Relaxed structures from a DFT study of CH3O adsorbed on Mo(110)

They can include metastable forms and reference structures, such as a clean host or a free molecule. Learned potentials proposed many of the starting structures, and made any amorphous part.

A slab (CH3Mo64O), relaxed in rev-vdW-DF2 with the first 32 atoms held:
69
Lattice="10.9074 0 0 -3.6358 10.2836 0 0 0 22.5" pbc="T T F"
Mo 0 0 6
Mo 2.727 0 6
Mo 5.454 0 6
Mo 8.181 0 6
Mo -0.909 2.571 6
Mo 1.818 2.571 6
Mo 4.545 2.571 6
Mo 7.272 2.571 6
Mo -1.818 5.142 6
Mo 0.909 5.142 6
Mo 3.636 5.142 6
Mo 6.363 5.142 6
Mo -2.727 7.713 6
Mo 0 7.713 6
Mo 2.727 7.713 6
Mo 5.454 7.713 6
Mo 0.909 1.285 8.226
Mo 3.636 1.285 8.226
Mo 6.363 1.285 8.226
Mo 9.089 1.285 8.226
Mo 0 3.856 8.226
Mo 2.727 3.856 8.226
Mo 5.454 3.856 8.226
Mo 8.181 3.856 8.226
Mo -0.909 6.427 8.226
Mo 1.818 6.427 8.226
Mo 4.545 6.427 8.226
Mo 7.272 6.427 8.226
Mo -1.818 8.998 8.226
Mo 0.909 8.998 8.226
Mo 3.636 8.998 8.226
Mo 6.363 8.998 8.226
Mo 1.834 2.573 10.447
Mo 7.265 2.575 10.446
Mo 5.457 7.697 10.447
Mo 2.729 0.005 10.462
Mo 5.455 0.003 10.46
Mo -0.902 2.565 10.476
Mo 4.546 2.573 10.461
Mo 0.91 5.139 10.463
Mo 3.633 5.143 10.464
Mo 6.361 5.14 10.461
Mo 9.087 5.139 10.46
Mo -0.001 7.713 10.455
Mo 2.73 7.712 10.463
Mo 8.176 7.708 10.462
Mo -3.634 10.282 10.481
Mo 4.552 10.279 10.476
Mo 0.942 1.241 12.648
Mo 3.587 1.282 12.606
Mo 6.377 1.275 12.603
Mo 9.001 1.348 12.626
Mo 2.723 3.842 12.604
Mo 8.195 3.846 12.604
Mo 0.005 3.87 12.588
Mo 5.456 3.854 12.587
Mo -0.903 6.415 12.606
Mo 1.827 6.42 12.597
Mo 4.557 6.435 12.604
Mo 7.258 6.473 12.606
Mo -1.732 8.937 12.598
Mo 0.922 8.996 12.606
Mo 3.624 8.989 12.588
Mo 6.416 8.982 12.647
O 10.316 0.417 14.02
C 10.271 0.451 15.464
H 9.306 0.042 15.798
H -0.529 1.494 15.796
H -3.445 10.123 15.853

A slab (CH3Mo64O), relaxed in rev-vdW-DF2 with the first 32 atoms held:
69
Lattice="10.9074 0 0 -3.6358 10.2836 0 0 0 22.5" pbc="T T F"
Mo 0 0 6
Mo 2.727 0 6
Mo 5.454 0 6
Mo 8.181 0 6
Mo -0.909 2.571 6
Mo 1.818 2.571 6
Mo 4.545 2.571 6
Mo 7.272 2.571 6
Mo -1.818 5.142 6
Mo 0.909 5.142 6
Mo 3.636 5.142 6
Mo 6.363 5.142 6
Mo -2.727 7.713 6
Mo 0 7.713 6
Mo 2.727 7.713 6
Mo 5.454 7.713 6
Mo 0.909 1.285 8.226
Mo 3.636 1.285 8.226
Mo 6.363 1.285 8.226
Mo 9.089 1.285 8.226
Mo 0 3.856 8.226
Mo 2.727 3.856 8.226
Mo 5.454 3.856 8.226
Mo 8.181 3.856 8.226
Mo -0.909 6.427 8.226
Mo 1.818 6.427 8.226
Mo 4.545 6.427 8.226
Mo 7.272 6.427 8.226
Mo -1.818 8.998 8.226
Mo 0.909 8.998 8.226
Mo 3.636 8.998 8.226
Mo 6.363 8.998 8.226
Mo 5.45 0.016 10.447
Mo 3.642 5.137 10.446
Mo 9.074 5.14 10.447
Mo 0.001 -0.001 10.455
Mo 2.731 0.004 10.462
Mo 8.178 0.001 10.463
Mo -0.91 2.574 10.463
Mo 1.82 2.573 10.46
Mo 4.546 2.573 10.461
Mo 7.274 2.569 10.464
Mo 0.902 5.147 10.476
Mo 6.361 5.14 10.461
Mo -0.002 7.714 10.481
Mo 2.719 7.717 10.476
Mo 5.452 7.71 10.46
Mo 8.178 7.707 10.462
Mo 3.649 1.239 12.606
Mo 0.903 1.297 12.606
Mo 6.351 1.277 12.604
Mo 9.08 1.292 12.597
Mo -0.005 3.842 12.589
Mo 2.713 3.867 12.604
Mo 5.451 3.858 12.587
Mo 8.184 3.871 12.605
Mo 1.906 6.365 12.626
Mo 4.53 6.438 12.604
Mo 7.32 6.43 12.606
Mo -0.942 6.472 12.647
Mo 0.856 9.014 12.648
Mo 3.647 9.007 12.588
Mo 6.349 9.001 12.606
Mo -1.904 9.059 12.598
O 0.591 7.295 14.019
C 0.639 7.261 15.464
H 0.565 6.216 15.797
H 1.591 7.7 15.796
H -0.207 7.845 15.855

A slab (CH3Mo64O), relaxed in rev-vdW-DF2 with the first 32 atoms held:
69
Lattice="10.9074 0 0 -3.6358 10.2836 0 0 0 22.5" pbc="T T F"
Mo 0 0 6
Mo 2.727 0 6
Mo 5.454 0 6
Mo 8.181 0 6
Mo -0.909 2.571 6
Mo 1.818 2.571 6
Mo 4.545 2.571 6
Mo 7.272 2.571 6
Mo -1.818 5.142 6
Mo 0.909 5.142 6
Mo 3.636 5.142 6
Mo 6.363 5.142 6
Mo -2.727 7.713 6
Mo 0 7.713 6
Mo 2.727 7.713 6
Mo 5.454 7.713 6
Mo 0.909 1.285 8.226
Mo 3.636 1.285 8.226
Mo 6.363 1.285 8.226
Mo 9.089 1.285 8.226
Mo 0 3.856 8.226
Mo 2.727 3.856 8.226
Mo 5.454 3.856 8.226
Mo 8.181 3.856 8.226
Mo -0.909 6.427 8.226
Mo 1.818 6.427 8.226
Mo 4.545 6.427 8.226
Mo 7.272 6.427 8.226
Mo -1.818 8.998 8.226
Mo 0.909 8.998 8.226
Mo 3.636 8.998 8.226
Mo 6.363 8.998 8.226
Mo 7.268 2.587 10.447
Mo -0.016 7.71 10.447
Mo 5.46 7.708 10.446
Mo 5.452 0.001 10.481
Mo 8.173 0.004 10.476
Mo 1.819 2.57 10.455
Mo 4.549 2.575 10.462
Mo 9.995 2.571 10.463
Mo -1.816 5.14 10.464
Mo 0.907 5.144 10.463
Mo 3.638 5.144 10.46
Mo 6.364 5.144 10.461
Mo 2.72 7.718 10.476
Mo 8.179 7.711 10.461
Mo -0.912 10.278 10.462
Mo 7.27 10.281 10.46
Mo 0.896 1.288 12.606
Mo 3.549 1.346 12.598
Mo 6.31 1.3 12.649
Mo 9.1 1.294 12.588
Mo 5.467 3.809 12.606
Mo 8.169 3.848 12.604
Mo -0.01 3.863 12.597
Mo 2.72 3.868 12.606
Mo -0.906 6.441 12.604
Mo 1.813 6.412 12.588
Mo 4.53 6.438 12.604
Mo 7.269 6.429 12.587
Mo 3.725 8.935 12.626
Mo -1.771 9.001 12.606
Mo 0.875 9.042 12.647
Mo 6.348 9.008 12.603
O 2.407 9.864 14.019
C 2.448 9.824 15.464
H 2.346 8.779 15.791
H 3.41 10.237 15.802
H 5.252 0.145 15.852

A slab (CH3Mo64O), relaxed in rev-vdW-DF2 with the first 32 atoms held:
69
Lattice="10.9074 0 0 -3.6358 10.2836 0 0 0 22.5" pbc="T T F"
Mo 0 0 6
Mo 2.727 0 6
Mo 5.454 0 6
Mo 8.181 0 6
Mo -0.909 2.571 6
Mo 1.818 2.571 6
Mo 4.545 2.571 6
Mo 7.272 2.571 6
Mo -1.818 5.142 6
Mo 0.909 5.142 6
Mo 3.636 5.142 6
Mo 6.363 5.142 6
Mo -2.727 7.713 6
Mo 0 7.713 6
Mo 2.727 7.713 6
Mo 5.454 7.713 6
Mo 0.909 1.285 8.226
Mo 3.636 1.285 8.226
Mo 6.363 1.285 8.226
Mo 9.089 1.285 8.226
Mo 0 3.856 8.226
Mo 2.727 3.856 8.226
Mo 5.454 3.856 8.226
Mo 8.181 3.856 8.226
Mo -0.909 6.427 8.226
Mo 1.818 6.427 8.226
Mo 4.545 6.427 8.226
Mo 7.272 6.427 8.226
Mo -1.818 8.998 8.226
Mo 0.909 8.998 8.226
Mo 3.636 8.998 8.226
Mo 6.363 8.998 8.226
Mo 5.45 0.016 10.447
Mo 3.642 5.137 10.446
Mo 9.073 5.14 10.447
Mo 0.001 -0.001 10.455
Mo 2.731 0.004 10.462
Mo 8.178 0 10.463
Mo -0.911 2.574 10.463
Mo 1.82 2.573 10.46
Mo 4.546 2.573 10.461
Mo 7.274 2.569 10.464
Mo 0.902 5.147 10.476
Mo 6.361 5.14 10.461
Mo -0.002 7.714 10.481
Mo 2.719 7.717 10.476
Mo 5.452 7.71 10.46
Mo 8.178 7.707 10.462
Mo 3.649 1.239 12.606
Mo 0.902 1.297 12.606
Mo 6.35 1.277 12.604
Mo 9.079 1.292 12.597
Mo -0.005 3.842 12.588
Mo 2.712 3.867 12.604
Mo 5.451 3.858 12.587
Mo 8.184 3.87 12.605
Mo 1.906 6.365 12.626
Mo 4.53 6.437 12.604
Mo 7.319 6.43 12.606
Mo -0.942 6.471 12.647
Mo 0.855 9.014 12.648
Mo 3.647 9.007 12.588
Mo 6.349 9 12.606
Mo -1.904 9.059 12.598
O 0.589 7.293 14.02
C 0.632 7.259 15.465
H 0.549 6.214 15.796
H 1.586 7.691 15.8
H -0.211 7.849 15.852
